Relaxed structures from a DFT study of Ga on Si's site next to interstitial F in Si (Fd-3m)

They can include metastable forms, forms that only their symmetry keeps from distorting, and reference structures, such as a clean host or a free molecule. Many lattices were held, and may come from another functional. Learned potentials proposed many of the starting structures, and made any amorphous part.

A supercell with the defect (1 F, 1 Ga and 215 Si atoms), relaxed in r2SCAN:
217
Lattice="16.3327 0 0 0 0 16.3327 0 -16.3327 0" pbc="T T T"
Si 11.565 -15.655 0.678
Si 0.654 -15.64 0.696
Si 3.388 -12.899 0.698
Si 8.842 -12.934 0.679
Si 14.281 -12.924 0.684
Si 0.672 -10.196 0.684
Si 6.125 -10.203 0.684
Si 11.566 -10.208 0.682
Si 3.405 -7.483 0.678
Si 8.849 -7.486 0.68
Si 14.289 -7.482 0.682
Si 0.682 -4.76 0.68
Si 6.135 -4.77 0.671
Si 11.569 -4.764 0.681
Si 8.846 -2.049 0.669
Si 14.287 -2.042 0.683
Si 6.1 -15.516 0.812
Si 3.293 -2.028 0.784
Si 10.205 -14.293 2.039
Si 7.486 -11.565 2.043
Si 12.924 -11.566 2.045
Si 4.763 -8.843 2.043
Si 10.207 -8.845 2.042
Si 15.648 -8.838 2.045
Si 2.045 -6.121 2.039
Si 7.48 -6.127 2.046
Si 12.929 -6.121 2.043
Si 4.771 -3.389 2.034
Si 10.207 -3.394 2.044
Si 15.65 -3.401 2.043
Si 7.467 -0.681 2.034
Si 12.926 -0.679 2.042
Si 15.634 -14.278 2.053
Si 4.729 -14.194 2.139
Si 2.026 -11.547 2.054
Si 1.967 -0.652 2.118
Si 8.841 -15.657 3.396
Si 14.281 -15.65 3.409
Si 3.384 -15.634 3.438
Si 0.673 -12.922 3.411
Si 11.564 -12.931 3.402
Si 3.399 -10.195 3.411
Si 8.849 -10.208 3.403
Si 14.288 -10.205 3.404
Si 0.681 -7.48 3.403
Si 6.127 -7.489 3.407
Si 11.569 -7.485 3.401
Si 3.408 -4.759 3.395
Si 8.845 -4.762 3.399
Si 14.291 -4.765 3.403
Si 0.641 -2.044 3.445
Si 6.119 -2.036 3.409
Si 11.571 -2.043 3.406
Si 6.129 -12.877 3.458
Si 2.025 -14.276 4.788
Si 7.487 -14.291 4.767
Si 12.924 -14.288 4.766
Si 10.208 -11.569 4.763
Si 15.647 -11.563 4.769
Si 4.755 -11.537 4.795
Si 2.038 -8.839 4.767
Si 7.487 -8.848 4.764
Si 12.929 -8.845 4.764
Si 4.765 -6.123 4.761
Si 10.208 -6.124 4.758
Si 15.653 -6.123 4.764
Si 2.044 -3.402 4.765
Si 7.486 -3.402 4.762
Si 12.931 -3.403 4.762
Si 4.76 -0.675 4.772
Si 10.206 -0.68 4.761
Si 15.63 -0.673 4.785
Si 11.566 -15.653 6.124
Si 0.669 -15.648 6.139
Si 6.125 -15.65 6.129
Si 3.398 -12.92 6.139
Si 8.85 -12.932 6.125
Si 14.288 -12.929 6.128
Si 0.679 -10.205 6.128
Si 6.129 -10.197 6.135
Si 11.569 -10.209 6.124
Si 3.403 -7.482 6.125
Si 8.851 -7.488 6.119
Si 14.292 -7.486 6.124
Si 0.683 -4.765 6.124
Si 6.125 -4.764 6.123
Si 11.571 -4.767 6.119
Si 3.4 -2.041 6.129
Si 8.847 -2.042 6.123
Si 14.286 -2.044 6.126
Si 4.763 -14.288 7.489
Si 10.209 -14.291 7.486
Si 15.647 -14.286 7.496
Si 2.037 -11.563 7.496
Si 7.488 -11.567 7.481
Si 12.929 -11.568 7.488
Si 4.762 -8.851 7.48
Si 10.21 -8.848 7.484
Si 15.652 -8.845 7.488
Si 2.043 -6.123 7.486
Si 7.49 -6.129 7.477
Si 12.932 -6.126 7.483
Si 4.765 -3.404 7.485
Si 10.214 -3.405 7.477
Si 15.651 -3.403 7.478
Si 2.039 -0.679 7.488
Si 7.488 -0.681 7.485
Si 12.942 -0.678 7.473
Si 3.404 -15.654 8.848
Si 8.85 -15.653 8.845
Si 6.128 -12.923 8.84
Si 11.57 -12.934 8.848
Si 8.852 -10.215 8.844
Si 14.293 -10.209 8.848
Si 0.685 -7.487 8.847
Si 6.132 -7.51 8.823
Si 11.572 -7.489 8.844
Si 3.403 -4.765 8.847
Si 8.853 -4.77 8.837
Si 14.298 -4.769 8.842
Si 0.671 -2.043 8.838
Si 6.129 -2.046 8.845
Si 11.601 -2.049 8.815
Si 14.289 -15.653 8.852
Si 0.68 -12.93 8.854
Si 3.403 -10.206 8.852
Si 2.045 -14.293 10.211
Si 7.483 -14.281 10.198
Si 12.93 -14.291 10.213
Si 4.766 -11.57 10.208
Si 10.21 -11.574 10.207
Si 15.653 -11.569 10.211
Si 7.491 -8.857 10.2
Si 2.043 -8.846 10.212
Si 12.932 -8.849 10.206
Si 4.767 -6.167 10.166
Si 10.213 -6.129 10.203
Si 15.658 -6.127 10.206
Si 2.029 -3.398 10.196
Si 7.497 -3.411 10.196
Si 12.942 -3.407 10.198
Si 4.768 -0.684 10.204
Si 10.261 -0.682 10.157
Si 15.653 -0.681 10.208
Si 6.126 -4.826 11.508
Si 3.395 -2.048 11.549
Si 8.923 -2.044 11.495
Si 0.684 -15.656 11.572
Si 6.136 -15.652 11.552
Si 11.568 -15.653 11.571
Si 3.408 -12.936 11.572
Si 8.846 -12.932 11.57
Si 14.293 -12.932 11.57
Si 0.683 -10.21 11.57
Si 6.126 -10.209 11.568
Si 11.573 -10.215 11.565
Si 3.403 -7.485 11.571
Si 8.855 -7.5 11.56
Si 14.299 -7.491 11.565
Si 0.681 -4.764 11.569
Si 11.585 -4.773 11.56
Si 14.291 -2.042 11.567
Si 4.712 -3.506 12.823
Si 7.6 -0.646 12.809
Si 4.778 -14.293 12.935
Si 10.209 -14.285 12.938
Si 15.653 -14.292 12.932
Si 2.045 -11.57 12.932
Si 7.487 -11.568 12.929
Si 12.934 -11.57 12.93
Si 10.216 -8.857 12.925
Si 15.653 -8.853 12.93
Si 4.765 -8.847 12.929
Si 2.031 -6.131 12.937
Si 7.499 -6.141 12.919
Si 12.942 -6.134 12.925
Si 10.227 -3.415 12.916
Si 15.651 -3.404 12.928
Si 2.041 -0.691 12.935
Si 12.93 -0.681 12.929
Ga 6.537 -2.461 13.866
Si 8.849 -15.656 14.288
Si 14.287 -15.651 14.292
Si 3.332 -15.582 14.291
Si 0.658 -12.907 14.293
Si 6.122 -12.921 14.296
Si 11.572 -12.926 14.29
Si 3.401 -10.204 14.292
Si 8.849 -10.209 14.291
Si 14.297 -10.216 14.289
Si 0.673 -7.492 14.291
Si 6.13 -7.488 14.287
Si 11.61 -7.527 14.283
Si 8.941 -4.857 14.282
Si 3.398 -4.775 14.289
Si 14.292 -4.766 14.291
Si 0.671 -2.039 14.294
Si 11.571 -2.047 14.287
F 5.573 -1.339 15.191
Si 4.769 -6.126 15.647
Si 2.039 -3.392 15.648
Si 10.208 -0.686 15.646
Si 7.47 -14.291 15.651
Si 12.927 -14.29 15.653
Si 1.996 -14.243 15.678
Si 4.761 -11.561 15.657
Si 10.207 -11.57 15.653
Si 15.644 -11.56 15.66
Si 12.952 -8.868 15.655
Si 2.04 -8.844 15.653
Si 7.489 -8.847 15.651
Si 10.272 -6.187 15.651
Si 15.653 -6.124 15.652
Si 7.62 -3.54 15.665
Si 12.931 -3.405 15.651
Si 15.646 -0.677 15.656
Si 4.476 -0.377 15.977
